Relaxed surfaces of ThSr4B10C10 (P4/m)

Miller indices refer to the conventional cell with roughly a = 12.0 Å, c = 4.0 Å. A slab's termination, or an adsorbate's site, needn't be the most stable one. Unless it was free, the lattice is the bulk crystal's, which may come from another functional.

A (001) slab with H added as an adsorbate (B40C40HSr16Th4), relaxed in r2SCAN with the first 50 atoms held:
101
Lattice="12.0529 0 0 0 12.0529 0 0 0 21.6088" pbc="T T F"
Sr 3.6 1.22 6.609
Sr 7.213 2.413 6.613
Sr 10.833 3.6 6.609
Sr 2.413 4.839 6.613
Sr 9.64 7.213 6.613
Sr 1.22 8.453 6.609
Sr 4.839 9.64 6.613
Sr 8.453 10.833 6.609
Th 0 0 6.832
Th 6.026 6.026 6.835
C 10.053 0.062 8.556
C 7.184 0.381 8.556
B 8.628 0.885 8.556
B 5.693 1.006 8.556
B 1.556 1.413 8.556
B 10.64 1.556 8.556
C 0.062 2 8.556
C 9.247 2.368 8.556
C 5.208 2.46 8.556
C 2.368 2.806 8.556
B 3.824 3.268 8.556
B 0.885 3.425 8.556
B 8.785 3.824 8.556
B 5.83 3.937 8.556
C 7.273 4.465 8.556
C 4.465 4.78 8.556
C 0.381 4.869 8.556
C 9.593 5.208 8.556
B 11.047 5.693 8.556
B 8.116 5.83 8.556
B 3.937 6.223 8.556
B 1.006 6.36 8.556
C 2.46 6.845 8.556
C 11.672 7.184 8.556
C 7.587 7.273 8.556
C 4.78 7.587 8.556
B 6.223 8.116 8.556
B 3.268 8.229 8.556
B 11.168 8.628 8.556
B 8.229 8.785 8.556
C 9.685 9.247 8.556
C 6.845 9.593 8.556
C 2.806 9.685 8.556
C 11.991 10.053 8.556
B 1.413 10.497 8.556
B 10.497 10.64 8.556
B 6.36 11.047 8.556
B 3.425 11.168 8.556
C 4.869 11.672 8.556
C 2 11.991 8.556
Sr 3.675 1.223 10.674
Sr 7.238 2.364 10.671
Sr 10.843 3.692 10.705
Sr 2.326 4.812 10.721
Sr 9.685 7.245 10.664
Sr 1.229 8.378 10.663
Sr 4.817 9.684 10.672
Sr 8.377 10.824 10.679
Th 6.017 6.021 10.926
Th 0.002 12.036 10.909
C 10.02 0.056 12.385
C 0.059 2.012 12.381
C 7.295 4.44 12.387
C 4.432 4.752 12.391
C 7.609 7.295 12.39
C 4.755 7.606 12.398
C 11.993 10.005 12.398
C 2.031 11.976 12.354
B 1.592 1.403 12.527
B 10.629 1.574 12.534
C 9.251 2.335 12.537
C 2.349 2.773 12.521
B 8.136 5.844 12.542
C 9.719 9.245 12.547
C 2.807 9.712 12.548
B 1.423 10.457 12.539
B 10.467 10.624 12.548
C 7.155 0.368 12.608
B 8.638 0.875 12.595
C 5.2 2.488 12.58
B 0.893 3.346 12.598
B 3.82 3.27 12.592
B 8.769 3.82 12.592
B 5.843 3.909 12.557
C 9.561 5.202 12.563
B 3.909 6.207 12.562
C 2.483 6.863 12.582
C 11.688 7.131 12.565
B 6.208 8.139 12.554
B 3.283 8.234 12.596
B 11.18 8.625 12.577
B 8.233 8.767 12.598
C 6.856 9.561 12.571
B 3.415 11.169 12.585
C 4.897 11.681 12.604
B 5.691 1.013 12.679
B 11.012 5.711 12.706
B 1.016 6.394 12.717
B 6.363 11.036 12.671
C 0.376 4.862 12.834
H 0.448 4.651 13.928

A (001) slab with CH3 added as an adsorbate (B40C41H3Sr16Th4), relaxed in r2SCAN with the first 50 atoms held:
104
Lattice="12.0529 0 0 0 12.0529 0 0 0 21.6088" pbc="T T F"
C 7.156 0.366 6.595
B 8.643 0.873 6.632
B 5.686 1.021 6.551
B 0.873 3.41 6.632
C 0.366 4.897 6.595
B 11.032 5.686 6.551
B 1.021 6.367 6.551
C 11.687 7.156 6.595
B 11.18 8.643 6.632
B 6.367 11.032 6.551
B 3.41 11.18 6.632
C 4.897 11.687 6.595
C 9.255 2.328 6.693
C 5.194 2.499 6.675
C 2.328 2.798 6.693
B 3.819 3.287 6.658
B 8.766 3.819 6.658
B 5.837 3.937 6.744
C 9.554 5.194 6.675
B 8.116 5.837 6.744
B 3.937 6.216 6.744
C 2.499 6.858 6.675
B 6.216 8.116 6.744
B 3.287 8.234 6.658
B 8.234 8.766 6.658
C 9.725 9.255 6.693
C 6.858 9.554 6.675
C 2.798 9.725 6.693
B 1.562 1.412 6.75
B 10.641 1.562 6.75
B 1.412 10.491 6.75
B 10.491 10.641 6.75
C 10.03 0.063 6.891
C 0.063 2.023 6.891
C 7.295 4.45 6.901
C 4.45 4.758 6.901
C 7.603 7.295 6.901
C 4.758 7.603 6.901
C 11.99 10.03 6.891
C 2.023 11.99 6.891
Th 0 0 8.556
Sr 3.633 1.216 8.556
Sr 7.222 2.39 8.556
Sr 10.837 3.633 8.556
Sr 2.39 4.831 8.556
Th 6.026 6.026 8.556
Sr 9.663 7.222 8.556
Sr 1.216 8.42 8.556
Sr 4.831 9.663 8.556
Sr 8.42 10.837 8.556
C 10.05 0.059 10.712
B 8.633 0.888 10.725
B 5.693 1.006 10.736
B 1.557 1.423 10.702
B 10.642 1.564 10.702
C 0.062 2.014 10.719
C 9.245 2.374 10.732
C 5.213 2.454 10.743
C 2.377 2.815 10.728
B 3.828 3.272 10.723
B 0.887 3.427 10.72
B 8.786 3.826 10.725
B 5.831 3.924 10.706
C 7.274 4.459 10.734
C 4.462 4.783 10.733
C 9.602 5.21 10.743
B 11.05 5.689 10.738
B 8.129 5.827 10.704
B 3.923 6.224 10.706
B 1.007 6.363 10.743
C 2.453 6.845 10.75
C 7.592 7.272 10.73
C 4.781 7.594 10.74
B 6.223 8.131 10.704
B 3.267 8.226 10.738
B 11.167 8.628 10.71
B 8.223 8.781 10.727
C 9.679 9.24 10.734
C 6.841 9.602 10.742
C 2.811 9.68 10.745
C 11.995 10.042 10.68
B 1.422 10.488 10.687
B 10.491 10.632 10.671
B 6.36 11.05 10.737
B 3.421 11.171 10.737
C 2.003 11.998 10.726
C 7.19 0.38 10.763
C 0.383 4.869 10.755
C 11.673 7.189 10.764
C 4.865 11.676 10.76
Th 6.026 6.03 12.377
Th 12.043 11.972 12.442
Sr 3.598 1.231 12.639
Sr 7.216 2.418 12.65
Sr 10.843 3.581 12.641
Sr 9.634 7.192 12.632
Sr 8.47 10.836 12.612
Sr 2.413 4.845 12.656
Sr 1.178 8.489 12.65
Sr 4.853 9.637 12.656
C 11.595 10.279 14.309
H 10.783 10.979 14.626
H 0.441 10.71 14.814
H 11.385 9.375 14.896

A (001) slab with CH3 added as an adsorbate (B40C41H3Sr16Th4), relaxed in r2SCAN with the first 50 atoms held:
104
Lattice="12.0529 0 0 0 12.0529 0 0 0 21.6088" pbc="T T F"
Sr 3.6 1.22 6.609
Sr 7.213 2.413 6.613
Sr 10.833 3.6 6.609
Sr 2.413 4.839 6.613
Sr 9.64 7.213 6.613
Sr 1.22 8.453 6.609
Sr 4.839 9.64 6.613
Sr 8.453 10.833 6.609
Th 0 0 6.832
Th 6.026 6.026 6.835
C 10.053 0.062 8.556
C 7.184 0.381 8.556
B 8.628 0.885 8.556
B 5.693 1.006 8.556
B 1.556 1.413 8.556
B 10.64 1.556 8.556
C 0.062 2 8.556
C 9.247 2.368 8.556
C 5.208 2.46 8.556
C 2.368 2.806 8.556
B 3.824 3.268 8.556
B 0.885 3.425 8.556
B 8.785 3.824 8.556
B 5.83 3.937 8.556
C 7.273 4.465 8.556
C 4.465 4.78 8.556
C 0.381 4.869 8.556
C 9.593 5.208 8.556
B 11.047 5.693 8.556
B 8.116 5.83 8.556
B 3.937 6.223 8.556
B 1.006 6.36 8.556
C 2.46 6.845 8.556
C 11.672 7.184 8.556
C 7.587 7.273 8.556
C 4.78 7.587 8.556
B 6.223 8.116 8.556
B 3.268 8.229 8.556
B 11.168 8.628 8.556
B 8.229 8.785 8.556
C 9.685 9.247 8.556
C 6.845 9.593 8.556
C 2.806 9.685 8.556
C 11.991 10.053 8.556
B 1.413 10.497 8.556
B 10.497 10.64 8.556
B 6.36 11.047 8.556
B 3.425 11.168 8.556
C 4.869 11.672 8.556
C 2 11.991 8.556
Sr 3.692 1.212 10.701
Sr 7.242 2.365 10.665
Sr 10.824 3.673 10.678
Sr 2.364 4.815 10.672
Sr 9.685 7.235 10.673
Sr 1.224 8.379 10.674
Sr 4.815 9.728 10.722
Sr 8.376 10.823 10.667
Th 6.021 6.036 10.926
Th 12.037 12.051 10.91
C 10.003 0.057 12.398
C 0.055 2.031 12.386
C 7.294 4.441 12.392
C 4.44 4.758 12.388
C 7.607 7.296 12.397
C 4.753 7.62 12.391
C 11.98 10.023 12.359
C 2.02 11.994 12.377
C 7.125 0.362 12.55
B 1.577 1.423 12.531
B 10.624 1.584 12.549
C 9.243 2.33 12.547
C 2.334 2.802 12.538
B 5.842 3.914 12.54
C 9.713 9.245 12.549
C 2.779 9.706 12.513
B 1.41 10.463 12.526
B 10.459 10.629 12.541
B 8.621 0.869 12.567
C 5.198 2.49 12.556
B 3.819 3.284 12.591
B 0.875 3.414 12.595
B 8.766 3.817 12.599
C 0.368 4.897 12.609
C 9.56 5.195 12.572
B 8.139 5.843 12.555
B 3.909 6.209 12.557
C 2.488 6.854 12.576
C 11.681 7.155 12.603
B 6.208 8.142 12.561
B 3.272 8.233 12.586
B 11.172 8.638 12.586
B 8.234 8.769 12.595
C 6.861 9.568 12.581
B 3.36 11.164 12.605
B 5.705 1.034 12.704
B 11.035 5.689 12.672
B 1.013 6.362 12.677
B 6.386 11.037 12.723
C 4.864 11.678 12.936
C 4.61 11.621 14.507
H 3.802 0.238 14.81
H 4.372 10.609 14.841
H 5.517 11.94 15.028
